Relaxed structures: Fm-3m Au(111) on R-3m RbLaO2(10-14)

15 cells of Au(111) on 4 of RbLaO2(10-14), with [13-4] along [4-40-1]; the film is strained by +3.1% and +2.4% in the plane and −3.6% along its normal. The learned potential PET-MAD placed the film on the substrate, for up to three pairs of terminations. DFT then relaxed up to 6 Å on each side of the interface, with the rest of the substrate held and the rest of the film rigid, and the same atoms of each slab alone.

The interface (Au75La28O56Rb28), relaxed in r2SCAN+rVV10:
187
Lattice="7.4447 7.7844 0 -7.4447 7.7844 0 0 0 43.2" pbc="T T F"
Rb -3.719 4.903 7.256
Rb 0.004 4.903 7.256
Rb 3.726 4.903 7.256
Rb 0.004 12.687 7.256
O -5.585 7.276 7.458
O -1.862 7.276 7.458
O 1.86 7.276 7.458
O 5.582 7.276 7.458
La -0.002 0.943 7.574
La -3.724 8.727 7.574
La -0.002 8.727 7.574
La 3.721 8.727 7.574
O -1.861 2.611 7.756
O 1.861 2.611 7.756
O -1.861 10.395 7.756
O 1.861 10.395 7.756
O 0.003 1.218 9.898
O -3.72 9.002 9.898
O 0.003 9.002 9.898
O 3.725 9.002 9.898
La -1.864 2.841 10.125
La 1.858 2.841 10.125
La -1.864 10.625 10.125
La 1.858 10.625 10.125
Rb -5.58 6.656 10.192
Rb -1.858 6.656 10.192
Rb 1.865 6.656 10.192
Rb 5.587 6.656 10.192
O -3.722 4.396 10.403
O 0 4.396 10.403
O 3.723 4.396 10.403
O 0 12.181 10.403
O -1.861 2.97 12.616
O 1.861 2.97 12.616
O -1.861 10.754 12.616
O 1.861 10.754 12.616
Rb 0 0.664 12.854
La -3.722 4.557 12.854
La 0 4.557 12.854
La 3.722 4.557 12.854
Rb -3.722 8.449 12.854
Rb 0 8.449 12.854
Rb 3.722 8.449 12.854
La 0 12.341 12.854
O -5.583 6.144 13.092
O -1.861 6.144 13.092
O 1.861 6.144 13.092
O 5.583 6.143 13.092
O -3.722 4.75 15.303
O 0 4.75 15.303
O 3.722 4.75 15.303
O 0 12.534 15.303
Rb -1.861 2.445 15.541
Rb 1.861 2.444 15.541
La -5.583 6.337 15.541
La -1.861 6.337 15.541
La 1.861 6.337 15.541
La 5.583 6.337 15.541
Rb -1.861 10.229 15.541
Rb 1.861 10.229 15.541
O 0 0.139 15.779
O -3.722 7.923 15.779
O 0 7.923 15.779
O 3.722 7.923 15.779
O -5.583 6.53 17.991
O -1.861 6.53 17.991
O 1.861 6.53 17.991
O 5.583 6.53 17.991
La 0 0.332 18.229
Rb -3.722 4.224 18.229
Rb 0 4.224 18.229
Rb 3.722 4.224 18.229
La -3.722 8.117 18.229
La 0 8.117 18.229
La 3.722 8.117 18.229
Rb 0 12.009 18.229
O -5.583 9.703 18.467
O -1.861 9.703 18.467
O 1.861 9.703 18.467
O 5.583 9.703 18.467
O 0.009 0.494 20.682
O -3.72 8.3 20.677
O 0.003 8.316 20.667
O 3.729 8.299 20.673
La -1.853 2.088 20.927
La 1.865 2.089 20.93
Rb -1.85 5.986 20.912
Rb 1.862 5.98 20.875
La -1.856 9.878 20.936
La 1.868 9.876 20.931
Rb -5.567 6.007 21.015
Rb 5.582 6.009 21.008
O 0.004 3.683 21.195
O -3.697 11.489 21.233
O 3.715 11.491 21.241
O 0.008 11.527 21.317
O -1.837 2.271 23.284
O 1.87 2.282 23.297
O 1.874 10.044 23.273
O -1.863 10.062 23.283
O 1.904 5.335 23.539
La 0.015 3.893 23.582
O -1.906 5.335 23.633
La -3.773 11.604 23.617
La 3.788 11.573 23.628
Rb -3.631 7.734 23.68
Rb 0.03 7.687 23.674
Rb 3.653 7.728 23.69
La 0.014 11.498 23.696
Rb -0.003 15.559 23.694
O -1.775 13.123 24.103
O 1.842 13.105 24.113
Au -1.668 13.234 26.285
Au 1.922 13.247 26.288
Au -1.281 2.731 26.621
Au 1.693 2.72 26.597
Au -2.617 5.294 26.552
Au 2.973 5.291 26.638
Au -2.725 10.445 26.645
Au 0.188 5.344 26.701
Au -1.339 7.881 26.732
Au 1.731 7.883 26.726
Au 0.21 10.319 26.706
Au 3.133 10.466 26.688
Au 0.214 0.242 26.796
Au -4.281 8.024 26.779
Au 4.698 8.055 26.753
Au 0.194 13.847 28.726
Au -4.358 6.112 28.834
Au -2.788 3.624 28.919
Au 0.209 3.592 28.939
Au 3.197 3.604 28.923
Au 4.748 6.142 28.853
Au -1.277 11.425 28.864
Au 1.66 11.412 28.887
Au -1.347 6.176 28.972
Au 1.708 6.19 28.992
Au -5.751 8.799 29.018
Au -2.764 8.805 29.005
Au 0.197 8.759 29.009
Au 3.173 8.795 29.003
Au 6.157 8.802 29.014
Au 0.199 1.891 31.199
Au -4.267 4.486 31.199
Au -1.289 4.486 31.199
Au 1.688 4.486 31.199
Au -5.756 7.08 31.199
Au -2.778 7.08 31.199
Au 0.199 7.08 31.199
Au 3.177 7.08 31.199
Au 6.155 7.08 31.199
Au -4.267 9.675 31.199
Au -1.29 9.675 31.199
Au 1.688 9.675 31.199
Au 4.666 9.675 31.199
Au -2.779 12.27 31.199
Au 0.199 12.27 31.199
Au -1.288 2.757 33.479
Au 1.689 2.757 33.479
Au -2.777 5.351 33.479
Au 0.2 5.351 33.479
Au 3.178 5.352 33.479
Au -7.244 7.946 33.479
Au -4.266 7.946 33.479
Au -1.288 7.946 33.479
Au 1.689 7.946 33.479
Au 4.667 7.946 33.479
Au -2.777 10.541 33.479
Au 0.2 10.541 33.479
Au 3.178 10.541 33.479
Au -1.288 13.136 33.479
Au 1.689 13.136 33.479
Au -2.775 3.628 35.807
Au 0.203 3.628 35.807
Au 3.181 3.628 35.807
Au -4.264 6.222 35.807
Au -1.286 6.222 35.807
Au 1.692 6.222 35.807
Au 4.67 6.222 35.807
Au -5.753 8.817 35.807
Au -2.775 8.817 35.807
Au 0.203 8.817 35.807
Au 3.181 8.817 35.807
Au 6.159 8.817 35.807
Au -1.286 11.412 35.807
Au 1.692 11.412 35.807
Au 0.203 14.007 35.807

The strained slab of Fm-3m Au(111) alone (Au75), relaxed in r2SCAN+rVV10:
75
Lattice="7.4447 7.7844 0 -7.4447 7.7844 0 0 0 22.4" pbc="T T F"
Au -1.244 2.616 6.677
Au 1.734 2.616 6.677
Au -2.733 5.21 6.677
Au 0.245 5.21 6.677
Au 3.223 5.21 6.677
Au -7.2 7.805 6.677
Au -4.222 7.805 6.677
Au -1.244 7.805 6.677
Au 1.734 7.805 6.677
Au 4.712 7.805 6.677
Au -2.733 10.4 6.677
Au 0.245 10.4 6.677
Au 3.223 10.4 6.677
Au -1.244 12.995 6.677
Au 1.734 12.995 6.677
Au -2.733 3.505 8.952
Au 0.245 3.505 8.952
Au 3.222 3.505 8.952
Au -4.222 6.1 8.952
Au -1.244 6.1 8.952
Au 1.734 6.1 8.952
Au 4.712 6.1 8.952
Au -5.711 8.695 8.952
Au -2.733 8.695 8.952
Au 0.245 8.695 8.952
Au 3.223 8.695 8.952
Au 6.2 8.695 8.952
Au -1.244 11.29 8.952
Au 1.734 11.29 8.952
Au 0.245 13.884 8.952
Au 0.245 1.801 11.199
Au -1.244 4.396 11.199
Au 1.734 4.396 11.199
Au -5.711 6.99 11.199
Au -2.733 6.99 11.199
Au 0.245 6.99 11.199
Au 3.223 6.99 11.199
Au 6.201 6.99 11.199
Au -4.222 9.585 11.199
Au -1.244 9.585 11.199
Au 1.734 9.585 11.199
Au 4.712 9.585 11.199
Au -2.733 12.18 11.199
Au 0.245 12.18 11.199
Au 3.223 12.18 11.199
Au -1.243 2.667 13.479
Au 1.735 2.667 13.479
Au -2.732 5.262 13.479
Au 0.246 5.262 13.479
Au 3.224 5.262 13.479
Au -7.199 7.856 13.479
Au -4.221 7.856 13.479
Au -1.243 7.856 13.479
Au 1.735 7.856 13.479
Au 4.713 7.856 13.479
Au -2.732 10.451 13.479
Au 0.246 10.451 13.479
Au 3.224 10.451 13.479
Au -1.243 13.046 13.479
Au 1.735 13.046 13.479
Au -2.73 3.538 15.807
Au 0.248 3.538 15.807
Au 3.226 3.538 15.807
Au -4.219 6.133 15.807
Au -1.241 6.133 15.807
Au 1.737 6.133 15.807
Au 4.715 6.133 15.807
Au -5.707 8.727 15.807
Au -2.73 8.727 15.807
Au 0.248 8.727 15.807
Au 3.226 8.727 15.807
Au 6.204 8.727 15.807
Au -1.241 11.322 15.807
Au 1.737 11.322 15.807
Au 0.248 13.917 15.807
